Relaxed structures from a DFT study of Li on Si's site in GeSi3 (P-4m2)

They can include metastable forms and reference structures, such as a clean host or a free molecule. Learned potentials proposed many of the starting structures, and made any amorphous part.

A periodic cell (Ge24LiSi71, charge -1), relaxed in r2SCAN:
96
Lattice="7.7711 0 -10.9852 3.8855 11.6566 -5.4926 7.7711 3.8855 10.9852" pbc="T T T"
Si 9.697 5.829 -13.701
Si 9.731 9.746 -13.741
Si 9.709 7.79 -12.387
Si 9.688 11.711 -12.417
Si 13.605 11.723 -12.447
Ge 7.779 7.719 -10.97
Ge 11.658 7.783 -10.992
Ge 7.774 11.629 -10.976
Ge 11.655 11.69 -11.035
Ge 7.789 3.748 -10.891
Si 7.765 5.751 -9.557
Si 11.636 5.833 -9.588
Si 7.764 9.686 -9.573
Si 11.657 9.742 -9.613
Si 15.528 13.584 -9.604
Li 7.777 1.632 -9.307
Si 9.721 9.732 -8.25
Si 13.595 9.727 -8.252
Si 9.852 2.04 -8.247
Si 5.819 5.822 -8.221
Si 9.71 5.836 -8.224
Si 5.785 3.886 -6.874
Si 9.765 3.901 -6.871
Si 5.814 7.771 -6.889
Si 9.717 7.789 -6.904
Si 13.591 7.781 -6.903
Si 5.832 11.64 -6.921
Si 9.724 11.666 -6.894
Si 13.605 11.66 -6.898
Ge 3.874 3.906 -5.462
Ge 7.774 3.883 -5.521
Ge 11.676 3.915 -5.453
Ge 3.877 7.784 -5.476
Ge 7.771 7.781 -5.5
Ge 11.654 7.781 -5.491
Ge 7.773 11.674 -5.501
Ge 11.67 11.658 -5.485
Ge 15.545 11.655 -5.486
Si 3.886 1.937 -4.091
Si 7.771 1.949 -4.103
Si 3.856 5.843 -4.052
Si 7.775 5.824 -4.111
Si 11.675 5.853 -4.067
Si 7.774 9.727 -4.102
Si 11.667 9.709 -4.076
Si 15.535 9.707 -4.075
Si 3.884 9.781 -4.133
Si 11.711 13.601 -4.087
Si 15.559 13.604 -4.09
Si 9.709 1.947 -2.755
Si 5.833 1.953 -2.752
Si 5.833 5.848 -2.758
Si 9.713 5.835 -2.75
Si 5.822 9.756 -2.774
Si 9.779 13.609 -2.752
Si 1.952 1.94 -2.748
Si 13.602 5.838 -2.726
Si 9.711 9.722 -2.749
Si 13.606 9.69 -2.713
Si 13.634 13.595 -2.733
Si 1.926 3.864 -1.364
Si 5.836 3.9 -1.415
Si 9.721 3.888 -1.407
Si 13.589 3.859 -1.435
Si 5.823 7.802 -1.427
Si 9.706 7.778 -1.408
Si 13.605 11.642 -1.386
Si 9.714 11.665 -1.407
Si 13.631 7.742 -1.334
Ge 3.902 3.886 -0.003
Ge 7.776 3.89 -0.004
Ge 11.661 3.896 0.002
Ge 7.758 7.779 -0.006
Ge 11.64 7.762 0.006
Ge 7.753 11.648 -0.022
Ge 11.652 11.653 0.006
Si 3.967 1.951 1.412
Si 7.72 5.831 1.402
Si 11.58 5.831 1.425
Si 7.775 9.714 1.402
Si 11.653 9.707 1.409
Si 11.648 13.597 1.407
Si 5.793 5.835 2.747
Si 9.647 5.828 2.742
Si 13.467 5.899 2.745
Si 9.687 13.582 2.724
Si 13.6 13.584 2.74
Si 9.711 9.709 2.755
Si 5.828 3.889 4.094
Si 9.713 3.886 4.098
Si 9.71 7.763 4.099
Si 9.715 11.654 4.092
Ge 7.769 3.889 5.498
Ge 7.763 7.772 5.495
Si 7.771 5.83 6.905
Ge 7.766 3.942 10.887

A periodic cell (Ge24LiSi71, charge -1), relaxed in r2SCAN:
96
Lattice="7.7711 0 -10.9852 3.8855 11.6566 -5.4926 7.7711 3.8855 10.9852" pbc="T T T"
Si 9.75 9.735 -13.757
Si 9.715 7.786 -12.396
Si 9.761 11.688 -12.423
Si 13.657 11.643 -12.341
Ge 11.651 7.773 -10.984
Ge 11.678 11.663 -10.985
Ge 7.795 0.171 -10.941
Si 7.759 5.825 -9.6
Si 11.637 5.826 -9.583
Si 7.785 9.72 -9.598
Si 11.653 9.722 -9.578
Si 15.549 13.604 -9.579
Li 7.875 2.066 -9.514
Si 5.846 9.723 -8.261
Si 5.827 5.85 -8.239
Si 9.7 5.799 -8.24
Si 9.71 9.714 -8.235
Si 13.598 9.714 -8.233
Si 9.795 1.903 -8.127
Si 5.813 3.927 -6.857
Si 9.754 3.86 -6.873
Si 5.824 7.788 -6.893
Si 9.704 7.757 -6.903
Si 13.59 7.771 -6.894
Si 5.796 11.632 -6.902
Si 9.69 11.666 -6.892
Si 13.597 11.664 -6.89
Ge 3.916 0.026 -5.513
Ge 3.868 3.917 -5.452
Ge 7.788 3.888 -5.494
Ge 11.666 3.914 -5.459
Ge 3.889 7.807 -5.471
Ge 7.767 7.773 -5.491
Ge 11.644 7.775 -5.494
Ge 7.742 11.672 -5.495
Ge 11.64 11.677 -5.507
Ge 15.549 11.674 -5.493
Si 3.886 1.954 -4.09
Si 7.766 1.951 -4.082
Si 7.767 5.83 -4.081
Si 3.867 5.856 -4.062
Si 11.673 5.853 -4.066
Si 7.759 9.728 -4.093
Si 11.626 9.742 -4.115
Si 15.538 9.725 -4.093
Si 3.906 9.794 -4.137
Si 11.676 13.61 -4.079
Si 15.565 13.625 -4.09
Si 9.698 9.724 -2.753
Si 13.567 9.745 -2.792
Si 9.735 13.595 -2.751
Si 13.627 13.611 -2.75
Si 1.937 1.931 -2.74
Si 5.819 1.945 -2.743
Si 9.716 1.946 -2.747
Si 5.822 5.829 -2.733
Si 9.715 5.831 -2.741
Si 13.6 5.833 -2.735
Si 5.818 9.731 -2.75
Si 17.463 9.712 -2.724
Si 13.559 7.818 -1.458
Si 1.898 3.862 -1.373
Si 5.805 3.884 -1.384
Si 9.719 3.89 -1.392
Si 13.665 3.888 -1.392
Si 5.82 7.787 -1.404
Si 9.696 7.784 -1.406
Si 9.714 11.661 -1.393
Si 13.599 11.665 -1.409
Ge 15.431 7.827 -0.058
Ge 3.854 3.863 0.021
Ge 7.766 3.89 0.002
Ge 11.688 3.898 -0.02
Ge 7.759 7.784 0.004
Ge 11.639 7.791 -0.017
Ge 7.795 11.627 0.046
Ge 11.661 11.665 -0.003
Ge 15.546 11.676 -0.013
Si 3.88 1.934 1.448
Si 7.751 5.842 1.401
Si 11.651 5.847 1.385
Si 7.795 9.703 1.447
Si 11.658 9.725 1.406
Si 11.662 13.611 1.401
Si 5.811 5.824 2.745
Si 9.702 5.845 2.732
Si 9.713 13.62 2.744
Si 13.475 5.909 2.825
Si 9.732 9.715 2.773
Si 5.825 3.885 4.096
Si 9.733 3.905 4.08
Si 9.727 7.774 4.103
Si 9.727 11.677 4.098
Ge 7.78 3.896 5.483
Ge 7.767 7.775 5.489
Si 7.772 5.839 6.898

A periodic cell (Ge24LiSi71, atomic moments summing to 0.4 μB), relaxed in r2SCAN:
96
Lattice="7.7711 0 -10.9852 3.8855 11.6566 -5.4926 7.7711 3.8855 10.9852" pbc="T T T"
Si 9.729 9.713 -13.754
Si 9.707 7.779 -12.386
Si 9.716 11.644 -12.394
Si 13.617 11.625 -12.371
Ge 11.653 7.77 -10.992
Ge 11.658 11.661 -10.992
Ge 7.783 0.187 -10.874
Si 7.758 5.839 -9.579
Si 11.641 5.828 -9.588
Si 7.758 9.723 -9.57
Si 11.651 9.715 -9.589
Si 15.545 13.604 -9.572
Li 7.775 2.095 -9.342
Si 9.706 5.824 -8.244
Si 5.817 9.731 -8.224
Si 9.711 9.71 -8.243
Si 13.591 9.709 -8.242
Si 13.597 13.594 -8.241
Si 9.944 1.93 -8.113
Si 5.797 3.908 -6.87
Si 9.725 3.898 -6.877
Si 5.815 7.779 -6.891
Si 9.709 7.767 -6.898
Si 13.588 7.77 -6.897
Si 5.776 11.653 -6.864
Si 9.704 11.652 -6.9
Si 13.596 11.653 -6.895
Ge 7.765 3.876 -5.497
Ge 11.671 3.897 -5.469
Ge 3.878 7.797 -5.473
Ge 7.765 7.768 -5.499
Ge 11.649 7.77 -5.491
Ge 7.756 11.647 -5.51
Ge 11.651 11.66 -5.502
Ge 15.538 11.656 -5.489
Si 3.876 1.946 -4.088
Si 7.767 1.941 -4.089
Si 7.767 5.826 -4.096
Si 11.663 5.842 -4.071
Si 3.871 5.851 -4.073
Si 7.766 9.716 -4.094
Si 11.642 9.723 -4.098
Si 15.531 9.711 -4.085
Si 3.891 9.778 -4.13
Si 11.685 13.602 -4.094
Si 15.549 13.606 -4.091
Si 5.821 1.934 -2.751
Si 5.817 9.706 -2.764
Si 9.704 9.71 -2.752
Si 13.58 9.724 -2.755
Si 5.826 5.823 -2.749
Si 9.709 5.821 -2.749
Si 13.601 5.813 -2.729
Si 17.467 9.72 -2.734
Si 9.755 13.594 -2.747
Si 13.615 13.597 -2.746
Si 1.939 3.866 -1.403
Si 5.824 3.88 -1.408
Si 9.713 3.881 -1.403
Si 13.653 3.888 -1.36
Si 5.824 7.772 -1.411
Si 9.7 7.77 -1.409
Si 13.573 7.774 -1.416
Si 9.713 11.653 -1.404
Si 13.593 11.658 -1.395
Ge 15.514 7.866 -0.077
Ge 3.883 3.883 -0.003
Ge 7.767 3.884 -0.005
Ge 11.667 3.881 -0.015
Ge 7.759 7.773 -0.003
Ge 11.638 7.778 -0.005
Ge 7.789 11.648 0.024
Ge 11.649 11.662 0.007
Ge 15.537 11.681 0.004
Si 3.948 1.934 1.386
Si 7.734 5.831 1.396
Si 11.583 5.828 1.384
Si 7.774 9.704 1.42
Si 11.645 9.717 1.405
Si 11.648 13.607 1.413
Si 5.804 5.824 2.745
Si 9.662 5.832 2.745
Si 13.583 9.724 2.748
Si 9.713 9.715 2.761
Si 9.712 13.615 2.767
Si 13.362 5.85 2.862
Si 5.825 3.883 4.089
Si 9.708 3.889 4.085
Si 9.707 7.771 4.097
Si 9.714 11.664 4.099
Ge 7.767 3.888 5.497
Ge 11.647 3.892 5.493
Ge 7.758 7.769 5.492
Ge 11.627 7.792 5.528
Si 7.764 5.834 6.902
Si 9.703 5.807 8.246

A periodic cell (Ge24LiSi71, atomic moments summing to 0.5 μB), relaxed in r2SCAN:
96
Lattice="7.7711 0 -10.9852 3.8855 11.6566 -5.4926 7.7711 3.8855 10.9852" pbc="T T T"
Si 9.725 9.711 -13.744
Si 9.707 7.777 -12.386
Si 9.696 11.628 -12.37
Si 13.628 11.616 -12.35
Ge 7.766 7.782 -10.976
Ge 11.654 7.769 -10.993
Ge 11.655 11.658 -10.99
Ge 7.756 0.244 -10.852
Si 7.759 5.806 -9.598
Si 11.645 5.827 -9.589
Si 7.748 9.719 -9.557
Si 11.655 9.713 -9.588
Si 15.551 13.609 -9.567
Li 7.807 2.261 -9.256
Si 9.703 5.816 -8.255
Si 5.806 9.744 -8.208
Si 9.711 9.708 -8.247
Si 13.597 9.71 -8.243
Si 13.597 13.595 -8.245
Si 9.994 1.912 -8.081
Si 5.806 3.886 -6.891
Si 9.726 3.894 -6.882
Si 5.818 7.778 -6.899
Si 9.704 7.764 -6.906
Si 13.59 7.77 -6.9
Si 9.705 11.653 -6.904
Si 13.599 11.655 -6.9
Si 5.769 11.685 -6.847
Ge 3.868 3.91 -5.468
Ge 7.764 3.871 -5.503
Ge 11.672 3.895 -5.472
Ge 3.887 7.827 -5.479
Ge 7.764 7.768 -5.501
Ge 11.646 7.773 -5.502
Ge 7.759 11.649 -5.509
Ge 11.651 11.662 -5.508
Ge 15.538 11.66 -5.493
Si 7.767 1.94 -4.091
Si 3.881 1.951 -4.092
Si 7.768 5.824 -4.102
Si 11.66 5.846 -4.083
Si 3.88 5.87 -4.086
Si 7.769 9.717 -4.095
Si 11.642 9.725 -4.106
Si 15.534 9.718 -4.089
Si 3.888 9.811 -4.11
Si 11.693 13.602 -4.098
Si 15.553 13.609 -4.094
Si 5.822 1.937 -2.753
Si 5.828 5.825 -2.753
Si 9.71 5.822 -2.755
Si 5.823 9.711 -2.76
Si 9.709 9.713 -2.753
Si 13.581 9.729 -2.763
Si 17.48 9.732 -2.753
Si 9.765 13.597 -2.751
Si 13.595 5.824 -2.741
Si 13.621 13.601 -2.746
Si 1.95 3.888 -1.432
Si 5.824 3.883 -1.41
Si 9.706 3.883 -1.41
Si 13.641 3.913 -1.357
Si 5.825 7.773 -1.413
Si 9.706 7.771 -1.411
Si 13.574 7.785 -1.43
Si 9.719 11.656 -1.404
Si 13.598 11.661 -1.399
Ge 15.53 7.812 -0.109
Ge 3.879 3.886 -0.009
Ge 7.767 3.887 -0.007
Ge 11.653 3.884 -0.018
Ge 7.765 7.775 -0.006
Ge 11.645 7.776 -0.007
Ge 7.803 11.646 0.036
Ge 11.657 11.665 0.007
Ge 15.522 15.538 0.019
Si 3.96 1.937 1.38
Si 7.738 5.833 1.394
Si 11.584 5.828 1.383
Si 7.785 9.701 1.425
Si 11.649 9.717 1.402
Si 11.649 13.613 1.415
Si 5.808 5.825 2.742
Si 9.665 5.833 2.746
Si 13.592 9.712 2.741
Si 13.379 5.8 2.847
Si 9.723 9.718 2.767
Si 9.719 13.628 2.774
Si 5.827 3.885 4.086
Si 9.709 3.891 4.087
Si 9.71 7.773 4.099
Si 9.717 11.675 4.101
Ge 7.767 3.891 5.495
Ge 7.76 7.774 5.491
Si 7.765 5.838 6.898
Si 9.71 5.818 8.236

A periodic cell (Ge12LiSi35, atomic moments summing to 0.4 μB), relaxed in r2SCAN:
48
Lattice="-3.8855 -7.7711 -5.4926 3.8855 -7.7711 5.4926 -7.7711 3.8855 5.4926" pbc="T T T"
Si -5.81 -5.833 -2.702
Si -1.946 -11.674 -1.447
Si -5.857 -7.753 -1.379
Si -1.933 -7.813 -1.37
Si -5.868 -3.918 -1.377
Si -1.952 -3.845 -1.351
Ge -3.895 -7.779 -0.004
Ge -7.786 -3.878 0.024
Ge -3.912 -3.881 0.014
Si -0.009 -9.857 1.396
Si -3.86 -9.734 1.372
Si -7.765 -5.84 1.396
Si -3.868 -5.839 1.398
Si -0.008 -5.847 1.394
Si -7.743 -1.931 1.415
Si -3.864 -1.946 1.416
Si 0.004 -1.839 1.405
Li 0.104 -13.707 1.523
Si -1.94 -9.759 2.749
Si -5.799 -9.735 2.699
Si -9.705 -5.818 2.723
Si -5.814 -5.828 2.72
Si -1.933 -5.843 2.751
Si -5.8 -1.95 2.759
Si -1.929 -1.919 2.763
Si -9.499 -1.93 2.924
Si -5.786 -11.685 4.029
Si -5.803 -7.791 4.04
Si 1.915 -7.808 4.038
Si -1.91 -7.8 4.084
Si -5.817 -3.91 4.089
Si -1.909 -3.89 4.083
Si -5.819 0 4.092
Ge -7.753 -7.863 5.375
Ge -3.871 -7.787 5.465
Ge 0.024 -7.784 5.501
Ge -7.756 -3.948 5.499
Ge -3.865 -3.903 5.478
Ge 0.031 -3.919 5.49
Ge -7.761 0.036 5.497
Ge -3.889 -0.032 5.517
Si -3.876 -5.853 6.873
Si 0.055 -5.848 6.92
Si -3.889 -1.979 6.898
Si -5.83 -5.874 8.192
Si -1.921 -5.867 8.188
Si -5.842 -1.968 8.209
Ge -3.867 -3.889 10.805

A periodic cell (Ge12LiSi35, charge +1, net moment 2 μB), relaxed in HSE06:
48
Lattice="-3.8855 -7.7711 -5.4926 3.8855 -7.7711 5.4926 -7.7711 3.8855 5.4926" pbc="T T T"
Li -3.885 -5.654 -3.69
Si -6.117 -5.856 -2.607
Si -1.959 -11.669 -1.454
Si -5.848 -7.812 -1.377
Si -1.92 -7.815 -1.37
Si -5.843 -3.878 -1.391
Si -1.933 -3.852 -1.37
Ge -3.883 -7.767 -0.009
Ge -7.791 -3.888 0
Ge -3.89 -3.888 -0.002
Si 0.004 -9.839 1.424
Si -3.878 -9.725 1.361
Si -7.756 -5.837 1.382
Si -3.878 -5.832 1.384
Si -0.008 -5.835 1.38
Si -7.696 -1.935 1.373
Si -3.859 -1.945 1.392
Si 0.021 -1.813 1.411
Si -5.814 -9.721 2.697
Si -1.954 -9.735 2.724
Si -9.688 -5.809 2.722
Si -5.817 -5.819 2.716
Si -1.94 -5.837 2.726
Si -5.783 -1.943 2.742
Si -1.925 -1.942 2.73
Si -9.419 -1.949 2.913
Si -5.799 -7.783 4.036
Si -5.83 -11.638 4.064
Si -1.936 -7.784 4.061
Si 1.929 -7.762 4.073
Si -5.817 -3.897 4.073
Si -1.933 -3.895 4.062
Si -5.826 0.008 4.075
Ge -7.772 -11.513 5.435
Ge -7.761 -7.839 5.358
Ge -3.878 -7.775 5.463
Ge -0.008 -7.793 5.473
Ge -7.743 -3.947 5.494
Ge -3.875 -3.891 5.468
Ge 0.004 -3.888 5.461
Ge -3.908 -0.026 5.51
Ge -7.752 0.059 5.497
Si -0.085 -5.834 6.847
Si -3.909 -5.836 6.861
Si -3.898 -1.973 6.889
Si -5.821 -5.848 8.224
Si -1.997 -5.83 8.221
Si -5.85 -1.957 8.204

A periodic cell (Ge12LiSi35, net moment 1 μB), relaxed in HSE06:
48
Lattice="-3.8855 -7.7711 -5.4926 3.8855 -7.7711 5.4926 -7.7711 3.8855 5.4926" pbc="T T T"
Si -6.128 -5.87 -2.586
Si -1.973 -11.644 -1.467
Si -5.836 -7.82 -1.354
Si -1.871 -7.752 -1.376
Si -5.83 -3.889 -1.373
Si -1.885 -3.933 -1.391
Ge -3.846 -7.767 -0.014
Ge -7.775 -3.862 0.031
Ge -3.846 -3.893 -0.014
Ge 0.016 -3.813 0.027
Si 0.014 -9.839 1.428
Si -3.872 -9.719 1.371
Si -7.755 -5.828 1.399
Si -3.87 -5.832 1.388
Si 0.002 -5.83 1.393
Si -3.856 -1.956 1.403
Si 0.033 -1.799 1.417
Si -7.743 -1.938 1.466
Li -0.114 -13.308 1.737
Si -5.805 -9.719 2.717
Si -1.945 -9.745 2.738
Si -9.688 -5.773 2.749
Si -5.807 -5.815 2.728
Si -1.934 -5.845 2.742
Si 1.921 -5.841 2.734
Si -1.915 -1.941 2.738
Si 1.947 -9.767 2.766
Si -9.669 -1.977 2.758
Si -5.786 -1.943 2.753
Si -5.824 -11.632 4.097
Si -5.795 -7.776 4.052
Si -1.942 -7.794 4.083
Si 1.938 -7.772 4.085
Si -5.812 -3.895 4.095
Si -1.93 -3.896 4.075
Si -5.821 0.006 4.1
Ge -7.785 -7.829 5.335
Ge -7.776 -11.477 5.471
Ge -3.881 -7.807 5.502
Ge -0.004 -7.796 5.489
Ge -7.739 -3.948 5.521
Ge -3.87 -3.898 5.489
Ge 0.007 -3.89 5.477
Ge -3.898 -0.024 5.531
Si -3.922 -5.847 6.879
Si -0.097 -5.837 6.873
Si -3.893 -1.974 6.91
Si -2.01 -5.825 8.247

A periodic cell (Ge12LiSi35, charge -1), relaxed in HSE06:
48
Lattice="-3.8855 -7.7711 -5.4926 3.8855 -7.7711 5.4926 -7.7711 3.8855 5.4926" pbc="T T T"
Si -1.93 -9.655 -2.73
Si -5.888 -5.889 -2.737
Si -1.979 -11.64 -1.453
Si -5.885 -7.761 -1.364
Si -1.893 -7.74 -1.368
Si -5.873 -3.957 -1.397
Si -1.907 -3.924 -1.376
Ge -3.885 -7.769 -0.023
Ge 0.013 -7.839 0.041
Ge -3.888 -3.877 -0.028
Ge -7.77 -3.849 0.038
Ge -0.004 -3.804 0.04
Si -0.002 -9.855 1.427
Si -3.87 -9.717 1.372
Si -7.772 -5.818 1.408
Si -3.87 -5.822 1.372
Si -0.012 -5.827 1.397
Si -3.849 -1.956 1.414
Si 0.02 -1.789 1.43
Si -7.744 -1.934 1.481
Li -0.001 -13.355 1.59
Si -5.807 -9.718 2.718
Si -5.802 -5.797 2.714
Si 1.906 -5.842 2.747
Si -1.955 -9.773 2.762
Si 1.929 -9.772 2.764
Si -1.947 -5.844 2.753
Si -9.657 -1.96 2.773
Si -5.784 -1.931 2.759
Si -1.92 -1.922 2.77
Si -5.786 -7.754 4.032
Si -5.815 -11.64 4.089
Si -1.936 -7.803 4.092
Si 1.911 -7.783 4.088
Si -5.826 -3.887 4.1
Si -1.928 -3.893 4.092
Si -5.834 0.012 4.119
Ge -7.763 -7.819 5.309
Ge -7.78 -11.522 5.431
Ge -3.883 -7.806 5.504
Ge -0.011 -7.776 5.522
Ge -3.881 -3.897 5.499
Ge 0.007 -3.915 5.509
Ge -3.905 -0.025 5.548
Si -3.924 -5.848 6.892
Si -3.909 -1.971 6.924
Si -0.043 -5.839 6.951
Si -1.998 -5.834 8.238

A periodic cell (Ge12LiSi35, charge -2, net moment 1 μB), relaxed in HSE06:
48
Lattice="-3.8855 -7.7711 -5.4926 3.8855 -7.7711 5.4926 -7.7711 3.8855 5.4926" pbc="T T T"
Si -5.857 -5.841 -2.75
Si -1.927 -11.632 -1.441
Si -5.868 -7.741 -1.401
Si -1.888 -7.725 -1.406
Si -5.879 -3.933 -1.401
Si -1.895 -3.914 -1.394
Ge -3.875 -7.77 -0.041
Ge 0.011 -7.821 0.029
Ge -3.881 -3.874 -0.042
Ge -7.785 -3.843 0.03
Ge 0.011 -3.842 0.031
Si -0.014 -9.823 1.367
Si -3.875 -9.714 1.369
Si -7.769 -5.822 1.391
Si -3.867 -5.819 1.358
Si 0.008 -5.836 1.388
Si -3.841 -1.953 1.393
Si 0.032 -1.851 1.38
Li -0.001 -13.632 1.457
Si -7.762 -1.93 1.472
Si -1.945 -9.753 2.745
Si 1.907 -9.774 2.72
Si -5.81 -9.718 2.73
Si -9.706 -5.782 2.746
Si -5.8 -5.818 2.71
Si -1.938 -5.838 2.738
Si -5.782 -1.936 2.738
Si -1.905 -1.916 2.745
Si 1.923 -5.841 2.755
Si -9.694 -1.926 2.753
Si 1.938 -7.822 4.042
Si -5.818 -11.682 4.053
Si -5.829 -7.754 4.053
Si -1.934 -7.793 4.082
Si -5.827 -3.89 4.08
Si -1.922 -3.882 4.075
Si -5.824 0.006 4.092
Ge -7.766 -7.871 5.425
Ge -3.891 -7.804 5.486
Ge 0.02 -7.781 5.486
Ge -3.879 -3.893 5.484
Ge 0.024 -3.909 5.487
Ge -3.889 -0.028 5.521
Si -3.919 -5.85 6.873
Si -0.006 -5.85 6.913
Si -3.9 -1.968 6.913
Si -1.964 -5.848 8.192
Ge -3.889 -3.842 10.885

A periodic cell (Ge12LiSi35, charge -3), relaxed in HSE06:
48
Lattice="-3.8855 -7.7711 -5.4926 3.8855 -7.7711 5.4926 -7.7711 3.8855 5.4926" pbc="T T T"
Si -1.957 -9.678 -2.754
Si -5.843 -5.84 -2.753
Si -1.954 -5.806 -2.743
Si -1.889 -11.611 -1.413
Si -5.866 -7.745 -1.409
Si -1.892 -7.721 -1.414
Si -5.885 -3.927 -1.408
Si -1.887 -3.911 -1.405
Ge -3.878 -3.869 -0.05
Ge -0.013 -15.46 0.017
Ge -3.852 -11.674 -0.002
Ge 0.006 -11.73 0.019
Ge -3.878 -7.772 -0.034
Ge 0.003 -7.78 0.04
Ge 0.012 -3.867 0.045
Ge -7.799 -3.838 0.022
Si -0.019 -9.763 1.336
Si 0.03 -1.887 1.338
Li -0.008 -13.593 1.419
Si -3.896 -9.713 1.391
Si -7.773 -5.811 1.396
Si -3.862 -5.809 1.358
Si 0.026 -5.828 1.409
Si -3.843 -1.949 1.389
Si -7.78 -1.928 1.476
Si 1.887 -9.754 2.719
Si -1.943 -9.739 2.739
Si -5.794 -5.817 2.714
Si -1.934 -5.833 2.748
Si -5.787 -1.933 2.733
Si -1.894 -1.925 2.733
Si -5.831 -9.717 2.769
Si 1.934 -5.84 2.798
Si -5.87 -11.694 4.087
Si -1.941 -7.791 4.093
Si 1.99 -7.839 4.067
Si -5.866 -7.733 4.076
Si -5.832 -3.881 4.083
Si -1.925 -3.875 4.086
Si -5.827 0.005 4.092
Ge -3.907 -7.796 5.49
Ge 0.037 -7.776 5.474
Ge -3.885 -3.891 5.497
Ge -3.888 -0.024 5.524
Si -3.924 -5.851 6.889
Si 0.001 -5.853 6.912
Si -3.906 -1.96 6.926
Si -1.955 -5.835 8.2

A periodic cell (Ge12LiSi35, charge -1), relaxed in HSE06:
48
Lattice="-3.8855 -7.7711 -5.4926 3.8855 -7.7711 5.4926 -7.7711 3.8855 5.4926" pbc="T T T"
Si -6.046 -5.833 -2.653
Si -1.939 -11.63 -1.447
Si -5.82 -7.792 -1.394
Si -1.865 -7.737 -1.399
Si -5.835 -3.874 -1.392
Si -1.872 -3.915 -1.396
Ge -7.765 -7.784 0.018
Ge -3.842 -7.765 -0.026
Ge -7.781 -3.858 0.026
Ge -3.847 -3.885 -0.028
Si -0.004 -9.787 1.381
Si -3.887 -9.71 1.378
Si -7.751 -5.825 1.395
Si -3.87 -5.824 1.377
Si 0.014 -5.828 1.395
Si -3.85 -1.948 1.387
Si 0.04 -1.863 1.378
Si -7.75 -1.933 1.463
Li -0.04 -13.586 1.56
Si 1.919 -9.766 2.732
Si -5.82 -9.712 2.743
Si -1.945 -9.723 2.727
Si -9.698 -5.781 2.739
Si -5.801 -5.827 2.736
Si -1.934 -5.832 2.74
Si -5.781 -1.942 2.74
Si -1.904 -1.936 2.721
Si 1.931 -5.834 2.751
Si -9.683 -1.939 2.761
Si 1.94 -7.809 4.046
Si -5.837 -11.657 4.087
Si -5.838 -7.768 4.086
Si -1.953 -7.782 4.08
Si -5.815 -3.889 4.087
Si -1.935 -3.88 4.071
Si -5.812 0.004 4.086
Ge -7.804 -7.812 5.438
Ge -3.892 -7.797 5.5
Ge 0.005 -7.788 5.465
Ge -7.743 -3.917 5.524
Ge -3.876 -3.889 5.49
Ge 0.01 -3.879 5.468
Ge -7.743 0.038 5.523
Si -3.919 -5.841 6.878
Si -0.065 -5.835 6.853
Si -3.892 -1.958 6.905
Si -1.98 -5.827 8.226
Ge -3.921 -3.828 10.934

A periodic cell (Ge12LiSi35, charge +1), relaxed in HSE06:
48
Lattice="-3.8855 -7.7711 -5.4926 3.8855 -7.7711 5.4926 -7.7711 3.8855 5.4926" pbc="T T T"
Li -3.948 -5.585 -3.5
Si -6.193 -5.856 -2.659
Si -1.952 -11.675 -1.413
Si -5.832 -7.798 -1.418
Si -1.906 -7.777 -1.404
Si -5.821 -3.896 -1.428
Si -1.914 -3.917 -1.418
Ge -3.871 -7.757 -0.033
Ge -7.767 -3.901 -0.007
Ge -3.866 -3.914 -0.031
Ge -0.001 -15.383 0.065
Si -3.896 -9.709 1.362
Si -7.743 -5.847 1.389
Si -3.879 -5.841 1.388
Si 0.007 -5.838 1.402
Si -3.83 -1.96 1.362
Si -7.634 -1.945 1.396
Si 0.043 -1.863 1.429
Si -0.006 -9.782 1.472
Si -5.825 -9.721 2.72
Si -1.979 -9.715 2.736
Si -9.67 -5.812 2.746
Si -5.813 -5.835 2.739
Si -1.937 -5.835 2.732
Si -9.488 -1.974 2.737
Si -5.737 -1.961 2.738
Si -1.917 -1.953 2.722
Si 1.937 -9.722 2.788
Si -5.85 -11.619 4.121
Si -5.797 -7.799 4.081
Si -1.953 -7.771 4.077
Si 1.952 -7.743 4.135
Si -5.81 -3.904 4.085
Si -1.946 -3.893 4.07
Si -5.823 -0.005 4.072
Ge -7.763 -7.762 5.418
Ge -3.874 -7.776 5.504
Ge -0.021 -7.78 5.484
Ge -7.752 -3.929 5.483
Ge -3.88 -3.899 5.489
Ge -0.015 -3.878 5.471
Ge -7.752 0.03 5.484
Ge -3.897 -0.019 5.495
Si -3.95 -5.832 6.892
Si -0.178 -5.82 6.86
Si -3.892 -1.967 6.89
Si -5.83 -1.956 8.229
Si -2.059 -5.813 8.267

A periodic cell (Ge12LiSi35, charge +1), relaxed in DD-RSH-CAM:
48
Lattice="-3.8855 -7.7711 -5.4926 3.8855 -7.7711 5.4926 -7.7711 3.8855 5.4926" pbc="T T T"
Li -3.884 -5.652 -3.685
Si -6.113 -5.858 -2.612
Si -1.955 -11.669 -1.458
Si -5.847 -7.812 -1.384
Si -1.92 -7.815 -1.376
Si -5.843 -3.879 -1.399
Si -1.934 -3.852 -1.375
Ge -3.883 -7.765 -0.01
Ge -7.791 -3.889 -0.001
Ge -3.89 -3.888 -0.004
Si 0.003 -9.844 1.427
Si -3.879 -9.725 1.365
Si -7.755 -5.838 1.387
Si -3.878 -5.831 1.39
Si -0.008 -5.835 1.384
Si -7.698 -1.935 1.377
Si -3.858 -1.945 1.397
Si 0.023 -1.809 1.412
Si -5.813 -9.721 2.698
Si -1.954 -9.735 2.723
Si -9.689 -5.809 2.721
Si -5.817 -5.819 2.717
Si -1.939 -5.837 2.726
Si 1.92 -5.843 2.714
Si -5.783 -1.942 2.742
Si -1.922 -1.942 2.728
Si -9.423 -1.949 2.909
Si -5.801 -7.782 4.032
Si -5.834 -11.638 4.062
Si -1.936 -7.784 4.056
Si 1.934 -7.764 4.071
Si -5.819 -3.897 4.069
Si -1.932 -3.894 4.056
Si -5.827 0.008 4.07
Ge -7.772 -11.503 5.445
Ge -7.76 -7.846 5.365
Ge -3.879 -7.774 5.463
Ge -0.006 -7.795 5.472
Ge -7.744 -3.949 5.496
Ge -3.875 -3.891 5.468
Ge 0.007 -3.888 5.46
Ge -3.907 -0.028 5.509
Ge -7.753 0.06 5.499
Si -3.911 -5.835 6.867
Si -0.086 -5.835 6.85
Si -3.899 -1.974 6.897
Si -5.823 -5.848 8.225
Si -1.998 -5.829 8.221
